Relaxed structures from a DFT study of these cases:
- HfCl4 adsorbed on a full inhibitor layer of butylphosphonic acid (bound by BuPO3H2 + OH* → PC4H10O3* + H2O; 5.4 per nm²) on amorphous Al2O3 with 7.2 OH per nm²
- the reaction [C4H9O3P]H* + HfCl4 → [C4H9O3P]HfCl3* + HCl at a full inhibitor layer of butylphosphonic acid (bound by BuPO3H2 + OH* → PC4H10O3* + H2O; 5.4 per nm²) on amorphous Al2O3 with 7.2 OH per nm²
- the reaction O-H* + HfCl4 → O-HfCl3* + HCl at a full inhibitor layer of butylphosphonic acid (bound by BuPO3H2 + OH* → PC4H10O3* + H2O; 5.4 per nm²) on amorphous Al2O3 with 7.2 OH per nm²
- HfCl4 adsorbed on a full inhibitor layer of butylphosphonic acid (bound by BuPO3H2 + OH* → PC4H10O3* + H2O; 5.4 per nm²), less one molecule per cell, on amorphous Al2O3 with 7.2 OH per nm²
- the reaction O-H* + HfCl4 → O-HfCl3* + HCl at a full inhibitor layer of butylphosphonic acid (bound by BuPO3H2 + OH* → PC4H10O3* + H2O; 5.4 per nm²), less one molecule per cell, on amorphous Al2O3 with 7.2 OH per nm²
- the reaction [C4H9O3P]H* + HfCl4 → [C4H9O3P]HfCl3* + HCl at a full inhibitor layer of butylphosphonic acid (bound by BuPO3H2 + OH* → PC4H10O3* + H2O; 5.4 per nm²), less one molecule per cell, on amorphous Al2O3 with 7.2 OH per nm²

They can include metastable forms and reference structures, such as a clean host or a free molecule. Learned potentials proposed many of the starting structures, and made any amorphous part.

A slab (Al36C24H68O73P6), relaxed in r2SCAN+rVV10 with the first 52 atoms held:
207
Lattice="10.3634 0 0 -0.0736 10.699 0 0 0 32.5" pbc="T T F"
H 0.559 4.656 6
H 9.607 0.713 6.199
H 5.632 10.403 6.731
O 0.467 5.129 6.829
O 9.748 10.666 6.761
H 9.216 6.821 7.071
O 5.081 10.394 7.52
H 5.85 3.325 7.611
H 1.074 0.032 7.696
O 8.667 6.339 7.703
O 9.895 2.857 7.856
O 7.309 9.059 7.923
O 7.394 1.112 8.008
O 5.21 2.731 8.013
O 2.407 3.369 8.13
Al 9.449 4.684 8.081
Al 1.776 5.05 8.104
O 2.843 6.349 8.106
Al 8.641 10.293 8.097
O 1.708 0.529 8.281
Al 1.059 2.227 8.485
Al 5.694 1.061 8.626
O 7.882 4.029 8.639
O 9.609 8.793 8.656
Al 8.473 2.212 8.85
Al 5.698 9.097 8.78
Al 8.071 7.672 8.858
O 3.776 9.044 9.201
Al 3.864 3.176 9.336
O 0.419 4.942 9.326
O 9.387 0.712 9.424
Al 3.141 7.388 9.432
O 4.031 1.361 9.509
O 6.329 7.542 9.528
Al 2.936 10.63 9.5
O 5.972 10.427 9.972
Al 6.879 4.149 10.114
O 0.801 2.328 10.245
O 5.134 4.168 10.174
Al 10.305 8.272 10.16
O 1.593 7.613 10.329
O 9.011 7.104 10.36
O 7.605 2.534 10.503
O 2.728 4.054 10.619
Al 0.226 0.58 10.739
O 4.096 6.629 10.674
Al 0.954 4.024 10.781
O 1.936 10.629 10.955
O 7.274 5.504 11.122
Al 5.875 6.843 11.183
O 9.971 9.604 11.252
Al 4.009 4.947 11.604
Al 8.9 5.941 11.7
Al 5.877 10.212 11.691
O 10.037 4.531 11.93
Al 8.236 1.936 12.05
Al 1.992 7.284 12.1
O 6.256 8.472 12.151
O 9.89 1.355 12.256
O 4.415 0.152 12.353
O 7.18 0.533 12.508
O 4.608 3.43 12.631
O 2.46 5.628 12.593
O 5.237 5.892 12.645
Al 2.543 10.349 12.645
O 0.304 7.471 12.678
Al 10.083 9.164 12.91
Al 4.165 1.796 13.12
O 2.78 8.557 13.096
O 7.759 3.227 13.208
O 2.482 1.452 13.313
O 8.592 6.001 13.447
O 0.896 10.282 13.468
Al 6.068 3.525 13.712
Al 0.736 1.335 13.795
Al 9.452 4.38 13.827
Al 6.997 8.458 13.789
O 8.717 8.649 13.848
Al 6.894 0.732 14.273
O 5.547 1.859 14.281
Al 2.104 5.366 14.31
Al 4.993 6.097 14.343
O 10.298 2.815 14.353
Al 9.767 7.034 14.419
O 0.408 5.498 14.585
O 6.23 9.822 14.656
O 6.161 7.311 14.819
O 3.346 6.603 14.871
O 5.755 4.646 15.007
Al 2.613 8.267 15.045
O 8.334 1.003 15.127
O 2.775 3.96 15.112
O 0.819 8.128 15.131
O 3.516 9.926 15.289
O 8.565 4.148 15.549
Al 9.068 2.475 15.617
H 2.878 10.6 15.609
O 1.101 0.767 15.688
H 6.581 6.903 15.68
H 0.507 8.354 16.019
Al 5.167 9.786 16.047
O 8.951 7.255 16.053
H 8.909 10.411 16.217
H 8.953 4.609 16.363
P 3.075 3.784 16.614
O 3.183 2.243 16.819
O 6.637 2.712 16.848
O 6.911 6.114 16.82
Al 6.128 4.469 16.856
O 9.564 10.21 16.937
O 5.91 0.363 16.983
P 0.293 0.731 16.97
O 2.596 8.164 16.966
O 9.863 2.041 17.144
O 4.356 4.435 17.084
O 5.047 8.464 17.167
H 0.813 4.09 17.346
P 8.362 6.543 17.277
H 1.794 5.549 17.472
H 3.844 2.079 17.604
C 1.792 4.466 17.638
O 9.158 5.36 17.734
P 6.158 1.622 17.83
P 3.766 8.034 17.96
H 7.847 8.693 18.201
H 2.165 0.991 18.326
C 1.245 0.418 18.426
H 1.435 10.063 18.353
H 8.211 0.708 18.596
O 4.874 1.952 18.585
O 3.911 6.667 18.56
C 8.106 7.715 18.616
O 6.495 4.445 18.69
H 3.713 10.21 18.957
C 7.416 1.291 19.06
C 2.111 4.159 19.105
H 7.217 7.349 19.142
H 10.09 8.4 19.148
H 7.848 2.267 19.3
H 1.947 3.093 19.293
H 3.17 4.351 19.289
C 3.533 9.194 19.319
H 4.698 6.316 19.539
C 9.288 7.788 19.58
H 2.471 9.126 19.566
H 0.052 1.719 19.672
H 9.708 6.786 19.697
C 0.554 0.748 19.754
H 5.023 2.848 19.887
H 1.431 6.038 19.851
H 10.134 0.01 19.951
H 0.242 4.753 19.996
P 6.118 4.672 20.126
C 1.309 4.979 20.103
H 6.758 10.217 20.14
C 6.852 0.598 20.307
O 5.36 5.983 20.367
H 5.291 8.456 20.39
H 5.815 0.896 20.463
C 4.324 8.918 20.606
H 2.318 1.534 20.7
O 5.264 3.459 20.651
H 8.213 3.883 20.844
H 8.521 9.348 20.846
C 1.537 0.798 20.925
H 8.137 5.627 20.855
C 8.89 8.326 20.947
H 1.981 10.54 21.023
C 7.585 4.728 21.143
H 3.264 7.116 21.128
H 4.545 9.876 21.085
H 8.041 7.743 21.326
H 8.675 0.649 21.463
C 1.789 4.729 21.527
C 7.624 0.918 21.58
H 2.849 4.977 21.627
C 3.555 8.056 21.6
H 0.494 8.921 21.614
H 7.603 2.001 21.736
H 1.679 3.678 21.802
C 10.034 8.286 21.946
H 2.623 8.57 21.861
H 0.068 7.273 22.046
C 0.869 1.142 22.249
H 0.269 2.052 22.165
H 1.232 5.321 22.258
H 0.205 0.341 22.579
C 7.319 4.698 22.646
H 5.292 7.291 22.623
H 6.965 9.836 22.676
C 7.041 0.223 22.801
H 6.731 3.808 22.895
H 6.704 5.558 22.93
C 4.35 7.784 22.867
H 9.724 8.629 22.936
H 6.007 0.537 22.968
H 1.612 1.303 23.033
H 9.239 3.864 23.13
H 9.175 5.612 23.224
H 4.58 8.713 23.394
C 8.61 4.702 23.455
H 3.8 7.136 23.553
H 7.61 0.456 23.704
C 8.36 4.61 24.953
H 7.832 3.687 25.204
H 7.747 5.445 25.3
H 9.294 4.625 25.517

A slab (Al36C24Cl3H67HfO73P6), relaxed in r2SCAN+rVV10 with the first 52 atoms held:
210
Lattice="10.3634 0 0 -0.0736 10.699 0 0 0 35" pbc="T T F"
H 0.559 4.656 6
H 9.607 0.713 6.199
H 5.632 10.403 6.731
O 0.467 5.129 6.829
O 9.748 10.666 6.761
H 9.216 6.821 7.071
O 5.081 10.394 7.52
H 5.85 3.325 7.611
H 1.074 0.032 7.696
O 8.667 6.339 7.703
O 9.895 2.857 7.856
O 7.309 9.059 7.923
O 7.394 1.112 8.008
O 5.21 2.731 8.013
O 2.407 3.369 8.13
Al 9.449 4.684 8.081
Al 1.776 5.05 8.104
O 2.843 6.349 8.106
Al 8.641 10.293 8.097
O 1.708 0.529 8.281
Al 1.059 2.227 8.485
Al 5.694 1.061 8.626
O 7.882 4.029 8.639
O 9.609 8.793 8.656
Al 8.473 2.212 8.85
Al 5.698 9.097 8.78
Al 8.071 7.672 8.858
O 3.776 9.044 9.201
Al 3.864 3.176 9.336
O 0.419 4.942 9.326
O 9.387 0.712 9.424
Al 3.141 7.388 9.432
O 4.031 1.361 9.509
O 6.329 7.542 9.528
Al 2.936 10.63 9.5
O 5.972 10.427 9.972
Al 6.879 4.149 10.114
O 0.801 2.328 10.245
O 5.134 4.168 10.174
Al 10.305 8.272 10.16
O 1.593 7.613 10.329
O 9.011 7.104 10.36
O 7.605 2.534 10.503
O 2.728 4.054 10.619
Al 0.226 0.58 10.739
O 4.096 6.629 10.674
Al 0.954 4.024 10.781
O 1.936 10.629 10.955
O 7.274 5.504 11.122
Al 5.875 6.843 11.183
O 9.971 9.604 11.252
Al 4.009 4.947 11.604
Al 8.903 5.946 11.705
Al 5.878 10.217 11.697
O 10.041 4.537 11.927
Al 8.248 1.923 12.039
Al 1.984 7.276 12.114
O 6.25 8.475 12.179
O 9.897 1.35 12.258
O 4.419 0.158 12.364
O 7.186 0.532 12.522
O 4.606 3.419 12.582
O 2.462 5.619 12.602
O 5.243 5.893 12.635
O 0.294 7.464 12.691
Al 2.543 10.342 12.651
Al 10.069 9.155 12.914
Al 4.157 1.803 13.131
O 2.78 8.55 13.107
O 7.789 3.245 13.16
O 2.477 1.444 13.307
O 8.589 5.991 13.454
O 0.892 10.267 13.467
Al 6.091 3.538 13.591
Al 0.741 1.323 13.801
Al 9.447 4.368 13.812
Al 6.98 8.489 13.826
O 8.707 8.647 13.875
Al 6.897 0.755 14.293
O 5.573 1.909 14.259
O 10.318 2.822 14.348
Al 2.111 5.321 14.326
Al 4.969 6.112 14.321
Al 9.757 7.012 14.452
O 0.408 5.475 14.59
O 6.207 9.852 14.687
O 5.804 4.657 14.888
O 3.339 6.59 14.864
O 6.133 7.322 14.859
O 8.336 1.045 15.138
O 2.854 3.91 15.058
Al 2.618 8.267 15.069
O 0.812 8.101 15.174
O 3.483 9.983 15.281
Al 9.137 2.471 15.636
O 8.525 4.11 15.56
H 2.821 10.642 15.596
O 1.084 0.754 15.671
H 6.538 6.98 15.705
O 8.862 7.169 16.058
H 0.507 8.362 16.055
Al 5.121 9.963 16.077
H 8.92 10.394 16.244
H 8.922 4.572 16.378
P 3.141 3.655 16.573
Al 6.135 4.436 16.619
O 5.958 0.636 16.819
O 3.247 2.162 16.828
O 2.694 8.156 16.948
P 0.319 0.707 16.983
O 4.441 4.335 17.011
O 6.87 5.993 16.981
O 9.581 10.191 16.95
O 9.893 2.021 17.165
O 6.757 2.926 17.293
H 0.89 4.082 17.283
H 1.917 5.514 17.296
P 8.343 6.47 17.328
O 5.08 8.743 17.294
C 1.882 4.446 17.545
O 9.174 5.298 17.746
H 4.058 2.012 17.897
P 6.17 1.657 17.955
P 3.853 8.021 17.965
H 2.257 0.894 18.238
H 7.683 8.581 18.183
O 4.195 6.613 18.325
C 1.299 0.411 18.421
H 1.395 10.034 18.46
C 8.074 7.665 18.633
O 4.825 1.875 18.662
H 7.747 0.123 18.842
C 2.185 4.265 19.033
H 8.205 1.791 19.085
H 9.913 8.697 19.105
C 7.363 1.096 19.164
H 3.255 4.389 19.205
H 4.972 5.902 19.195
H 7.246 7.243 19.214
H 1.941 3.244 19.337
H 3.601 9.966 19.38
H 1.561 6.255 19.469
C 3.425 8.892 19.489
H 0.298 1.956 19.559
C 9.262 7.939 19.554
H 2.347 8.746 19.622
C 0.673 0.94 19.717
O 5.608 5.198 19.711
H 9.867 7.036 19.659
H 0.363 5.041 19.876
C 1.436 5.257 19.906
H 10.167 0.332 19.979
H 7.869 3.75 20.22
H 8.411 5.397 20.292
H 2.568 1.52 20.535
C 6.839 1.036 20.608
H 4.018 7.219 20.648
H 6.228 0.138 20.735
C 4.138 8.299 20.707
H 5.215 8.486 20.655
C 1.693 0.938 20.85
H 6.175 1.881 20.813
H 8.086 9.224 20.806
C 7.91 4.623 20.88
C 8.778 8.385 20.928
H 1.982 10.619 21.002
P 6.213 5.134 21.121
C 1.969 5.253 21.325
H 3.042 5.456 21.327
H 8.679 0.24 21.396
H 8.568 1.966 21.436
H 8.172 7.59 21.368
H 0.123 9.597 21.497
C 7.99 1.056 21.605
H 4.125 0.191 21.838
H 1.841 4.282 21.807
H 9.603 3.786 21.862
O 6.144 6.449 21.935
C 9.906 8.755 21.874
H 0.748 2.485 22.033
H 1.492 6.002 21.958
H 0.24 7.923 21.999
H 2.497 8.802 22.007
O 5.511 4.173 22.109
C 3.591 8.763 22.057
C 1.162 1.485 22.165
C 8.686 4.302 22.161
H 9.65 6.194 22.39
H 0.371 0.856 22.577
C 4.162 10.078 22.561
H 8.122 3.591 22.771
H 3.815 7.994 22.802
H 5.224 9.958 22.77
H 1.958 1.553 22.908
H 9.529 9.02 22.864
C 9.099 5.49 23.017
C 7.548 0.977 23.058
H 6.739 1.68 23.269
H 7.125 10.674 23.313
H 8.231 6.053 23.382
H 3.681 10.389 23.49
H 8.375 1.214 23.732
Hf 5.492 5.549 23.751
H 0.487 4.538 23.863
C 9.952 5.061 24.2
Cl 3.245 5.503 24.325
Cl 6.17 7.579 24.746
H 10.271 5.92 24.792
H 9.398 4.389 24.856
Cl 6.555 4.041 25.174

A slab (Al36C20Cl4H59HfO71P5), relaxed in r2SCAN+rVV10 with the first 52 atoms held:
196
Lattice="10.3634 0 0 -0.0736 10.699 0 0 0 35" pbc="T T F"
H 0.559 4.656 6
H 9.607 0.713 6.199
H 5.632 10.403 6.731
O 0.467 5.129 6.829
O 9.748 10.666 6.761
H 9.216 6.821 7.071
O 5.081 10.394 7.52
H 5.85 3.325 7.611
H 1.074 0.032 7.696
O 8.667 6.339 7.703
O 9.895 2.857 7.856
O 7.309 9.059 7.923
O 7.394 1.112 8.008
O 5.21 2.731 8.013
O 2.407 3.369 8.13
Al 9.449 4.684 8.081
Al 1.776 5.05 8.104
O 2.843 6.349 8.106
Al 8.641 10.293 8.097
O 1.708 0.529 8.281
Al 1.059 2.227 8.485
Al 5.694 1.061 8.626
O 7.882 4.029 8.639
O 9.609 8.793 8.656
Al 8.473 2.212 8.85
Al 5.698 9.097 8.78
Al 8.071 7.672 8.858
O 3.776 9.044 9.201
Al 3.864 3.176 9.336
O 0.419 4.942 9.326
O 9.387 0.712 9.424
Al 3.141 7.388 9.432
O 4.031 1.361 9.509
O 6.329 7.542 9.528
Al 2.936 10.63 9.5
O 5.972 10.427 9.972
Al 6.879 4.149 10.114
O 0.801 2.328 10.245
O 5.134 4.168 10.174
Al 10.305 8.272 10.16
O 1.593 7.613 10.329
O 9.011 7.104 10.36
O 7.605 2.534 10.503
O 2.728 4.054 10.619
Al 0.226 0.58 10.739
O 4.096 6.629 10.674
Al 0.954 4.024 10.781
O 1.936 10.629 10.955
O 7.274 5.504 11.122
Al 5.875 6.843 11.183
O 9.971 9.604 11.252
Al 4.009 4.947 11.604
Al 8.899 5.916 11.696
Al 5.819 10.24 11.696
O 10.039 4.496 11.927
Al 8.19 1.958 12.086
Al 2.008 7.288 12.084
O 6.232 8.51 12.194
O 9.842 1.355 12.269
O 4.361 0.196 12.371
O 7.124 0.544 12.529
O 2.468 5.618 12.516
O 4.565 3.449 12.636
O 5.267 5.902 12.642
O 0.317 7.483 12.675
Al 2.49 10.371 12.658
Al 10.052 9.165 12.907
Al 4.055 1.837 13.144
O 2.778 8.567 13.069
O 2.372 1.465 13.339
O 7.668 3.215 13.269
O 8.677 5.95 13.459
O 0.86 10.269 13.458
Al 5.99 3.536 13.769
Al 9.592 4.377 13.822
Al 6.997 8.564 13.825
Al 0.584 1.308 13.877
O 8.729 8.622 13.898
Al 2.249 5.28 14.23
Al 6.803 0.788 14.274
O 5.432 1.88 14.32
Al 5.073 6.136 14.342
Al 9.893 6.998 14.356
O 10.101 2.788 14.465
O 0.571 5.466 14.489
O 3.401 6.57 14.723
O 6.179 9.876 14.742
O 6.301 7.298 14.833
O 2.891 3.805 14.932
O 5.698 4.687 15.044
Al 2.657 8.204 14.983
O 0.875 8.107 15.149
O 8.19 1.049 15.196
O 3.445 9.857 15.305
H 2.811 10.559 15.564
O 0.746 0.649 15.654
O 8.908 4.449 15.746
H 6.717 7.012 15.68
Al 8.728 2.604 15.818
O 9.2 6.909 16.057
H 0.579 8.241 16.059
Al 5.078 9.897 16.123
O 3.072 1.68 16.27
H 8.563 10.491 16.282
P 3.106 3.237 16.351
H 3.999 1.351 16.594
O 7.067 3.029 16.598
H 6.522 2.234 16.723
P 8.667 5.649 16.715
H 0.871 3.648 16.862
O 2.858 7.844 16.862
P 0.015 0.627 16.979
O 5.263 0.681 17.002
O 4.429 3.511 16.982
Al 5.87 4.554 16.961
O 7.178 5.835 16.964
O 9.202 10.193 16.993
O 5.254 8.498 17.114
O 9.7 1.989 17.241
O 4.657 6.06 17.205
H 1.947 4.978 17.275
C 1.812 3.89 17.355
P 4.177 7.451 17.55
H 5.212 0.895 17.962
H 2.058 0.705 18.109
H 1.301 9.794 18.1
H 0.139 5.563 18.2
C 1.135 0.151 18.285
H 9.444 4.174 18.333
C 9.456 5.266 18.275
H 7.93 2.082 18.818
C 1.85 3.439 18.82
O 6.072 4.207 18.818
H 2.451 2.533 18.935
H 8.797 7.939 18.943
H 0.833 3.185 19.124
H 0.847 7.493 19.257
C 4.004 7.658 19.312
O 4.913 1.935 19.384
H 3.46 4.66 19.53
H 7.729 5.68 19.473
C 8.803 5.85 19.53
H 3.583 8.652 19.482
H 1.881 5.429 19.595
H 5.903 6.675 19.57
C 0.668 0.345 19.726
P 5.955 2.95 19.667
H 3.269 6.932 19.665
C 7.564 2.174 19.844
C 2.406 4.484 19.77
C 9.1 7.319 19.797
H 8.081 0.077 19.934
H 0.286 1.36 19.866
H 5.935 8.391 19.928
H 10.12 10.373 19.935
C 5.337 7.481 20.046
C 0.202 7.56 20.139
H 8.241 2.874 20.346
H 9.165 5.271 20.386
H 2.635 0.778 20.495
C 7.536 0.803 20.546
H 2.139 9.781 20.506
H 6.508 0.433 20.607
H 8.477 7.632 20.64
H 0.355 8.543 20.577
C 1.813 0.083 20.702
H 0.551 6.824 20.87
H 5.923 4.588 21.078
O 5.648 3.659 21.17
C 2.241 4.072 21.223
H 2.779 3.144 21.43
H 1.185 3.909 21.462
C 5.149 7.169 21.528
H 4.651 6.195 21.628
C 8.148 0.83 21.935
H 9.182 1.181 21.879
H 2.618 4.833 21.908
H 3.279 8.198 21.946
H 6.132 7.07 22.001
H 4.709 9.216 22.101
H 8.513 9.424 22.089
C 1.401 0.18 22.163
C 4.322 8.209 22.273
H 1.088 1.195 22.42
H 0.497 10.204 22.387
H 7.646 1.596 22.551
C 7.991 10.198 22.657
Cl 4.754 1.281 22.764
H 6.952 9.885 22.775
H 2.156 10.618 22.821
Cl 7.879 4.535 22.9
H 4.329 8.024 23.348
Hf 5.968 3.191 23.417
H 8.442 10.251 23.649
Cl 4.419 4.703 24.214
Cl 6.878 2.265 25.339

A slab (Al36C20Cl4H59HfO71P5), relaxed in r2SCAN+rVV10 with the first 52 atoms held:
196
Lattice="10.3634 0 0 -0.0736 10.699 0 0 0 35" pbc="T T F"
H 0.559 4.656 6
H 9.607 0.713 6.199
H 5.632 10.403 6.731
O 0.467 5.129 6.829
O 9.748 10.666 6.761
H 9.216 6.821 7.071
O 5.081 10.394 7.52
H 5.85 3.325 7.611
H 1.074 0.032 7.696
O 8.667 6.339 7.703
O 9.895 2.857 7.856
O 7.309 9.059 7.923
O 7.394 1.112 8.008
O 5.21 2.731 8.013
O 2.407 3.369 8.13
Al 9.449 4.684 8.081
Al 1.776 5.05 8.104
O 2.843 6.349 8.106
Al 8.641 10.293 8.097
O 1.708 0.529 8.281
Al 1.059 2.227 8.485
Al 5.694 1.061 8.626
O 7.882 4.029 8.639
O 9.609 8.793 8.656
Al 8.473 2.212 8.85
Al 5.698 9.097 8.78
Al 8.071 7.672 8.858
O 3.776 9.044 9.201
Al 3.864 3.176 9.336
O 0.419 4.942 9.326
O 9.387 0.712 9.424
Al 3.141 7.388 9.432
O 4.031 1.361 9.509
O 6.329 7.542 9.528
Al 2.936 10.63 9.5
O 5.972 10.427 9.972
Al 6.879 4.149 10.114
O 0.801 2.328 10.245
O 5.134 4.168 10.174
Al 10.305 8.272 10.16
O 1.593 7.613 10.329
O 9.011 7.104 10.36
O 7.605 2.534 10.503
O 2.728 4.054 10.619
Al 0.226 0.58 10.739
O 4.096 6.629 10.674
Al 0.954 4.024 10.781
O 1.936 10.629 10.955
O 7.274 5.504 11.122
Al 5.875 6.843 11.183
O 9.971 9.604 11.252
Al 4.009 4.947 11.604
Al 8.899 5.914 11.691
Al 5.82 10.244 11.698
O 10.04 4.495 11.927
Al 8.184 1.963 12.092
Al 2.01 7.277 12.082
O 6.228 8.51 12.189
O 9.839 1.362 12.271
O 4.36 0.199 12.374
O 7.12 0.551 12.541
O 2.469 5.609 12.526
O 4.556 3.458 12.647
O 5.272 5.899 12.643
O 0.317 7.479 12.665
Al 2.493 10.373 12.658
Al 10.061 9.167 12.904
Al 4.055 1.841 13.148
O 2.776 8.562 13.062
O 2.371 1.478 13.339
O 7.66 3.224 13.268
O 8.676 5.949 13.451
O 0.864 10.277 13.451
Al 5.985 3.542 13.779
Al 9.591 4.38 13.821
Al 7 8.562 13.816
Al 0.585 1.32 13.872
O 8.729 8.627 13.879
Al 2.253 5.268 14.247
Al 6.794 0.792 14.291
O 5.426 1.887 14.323
Al 5.079 6.128 14.344
Al 9.888 7.004 14.339
O 10.094 2.795 14.473
O 0.572 5.469 14.492
O 3.407 6.565 14.718
O 6.184 9.867 14.737
O 6.302 7.297 14.828
O 2.897 3.811 14.998
Al 2.649 8.198 14.965
O 5.696 4.684 15.068
O 0.863 8.115 15.128
O 8.17 1.08 15.222
O 3.441 9.85 15.291
O 0.751 0.657 15.641
H 2.813 10.551 15.566
H 6.712 7.027 15.682
O 8.907 4.471 15.763
Al 8.735 2.625 15.854
O 9.146 6.946 16.011
H 0.56 8.281 16.03
Al 5.075 9.868 16.111
O 3.059 1.679 16.337
H 8.552 10.54 16.265
P 3.128 3.23 16.411
H 4.002 1.317 16.641
O 7.093 3.055 16.673
P 8.652 5.69 16.703
H 6.553 2.258 16.796
O 2.831 7.825 16.832
H 0.926 3.833 16.94
P 0.022 0.628 16.964
O 5.238 0.657 16.961
O 4.466 3.475 17.033
Al 5.872 4.564 17.007
O 7.166 5.854 16.984
O 9.196 10.209 16.961
O 5.228 8.466 17.109
O 9.731 1.998 17.253
O 4.622 6.036 17.257
C 1.885 3.949 17.445
H 2.144 5.016 17.411
P 4.135 7.437 17.551
H 5.398 0.914 17.908
H 1.335 9.775 18.024
H 0.177 5.748 18.067
H 2.034 0.707 18.176
C 9.514 5.419 18.242
C 1.126 0.11 18.267
H 9.546 4.337 18.4
H 8.36 8.052 18.704
C 1.845 3.434 18.891
O 6.091 4.259 18.887
H 0.896 2.911 19.019
H 2.631 2.688 19.06
H 10.039 7.943 19.192
O 5.536 1.735 19.284
C 3.857 7.728 19.287
H 3.578 8.786 19.34
H 8.395 2.626 19.376
C 8.93 6.113 19.473
C 9.022 7.633 19.47
H 7.888 5.812 19.602
H 2.979 7.156 19.6
C 0.557 0.196 19.679
P 6.158 3.012 19.732
H 1.434 5.414 19.658
H 5.972 7.782 19.71
H 9.93 10.305 19.744
H 0.275 1.23 19.891
C 1.96 4.508 19.974
H 3.011 4.793 20.101
C 5.05 7.443 20.198
C 7.837 2.773 20.311
H 9.473 5.734 20.347
H 5.153 6.362 20.33
H 1.735 9.372 20.53
H 2.502 0.284 20.579
H 7.787 0.661 20.728
H 4.508 10.145 20.735
C 1.494 10.424 20.719
H 8.181 3.71 20.753
C 8.666 8.177 20.848
H 8.608 9.266 20.863
O 5.25 3.377 21.122
C 8.085 1.581 21.239
H 4.556 2.688 21.151
H 0.305 3.783 21.16
H 7.702 7.79 21.181
H 6.183 9.843 21.154
C 1.367 4.02 21.289
H 9.163 1.511 21.403
C 4.899 8.15 21.545
C 5.153 9.648 21.462
H 1.864 3.112 21.638
H 9.408 7.87 21.591
H 3.894 7.96 21.938
H 1.453 4.764 22.081
C 1.017 10.588 22.154
H 5.589 7.704 22.267
H 0.09 10.038 22.327
H 0.909 0.94 22.392
H 4.988 10.131 22.427
H 6.327 1.539 22.484
C 7.412 1.643 22.606
Cl 7.13 5.303 22.586
H 1.764 10.222 22.86
H 7.642 2.618 23.062
H 7.641 10.26 23.12
Cl 3.827 2.032 23.253
Hf 5.348 3.915 23.322
C 7.882 0.549 23.556
Cl 3.763 5.554 23.661
H 8.948 0.65 23.767
H 7.344 0.596 24.503
Cl 6.176 3.45 25.437
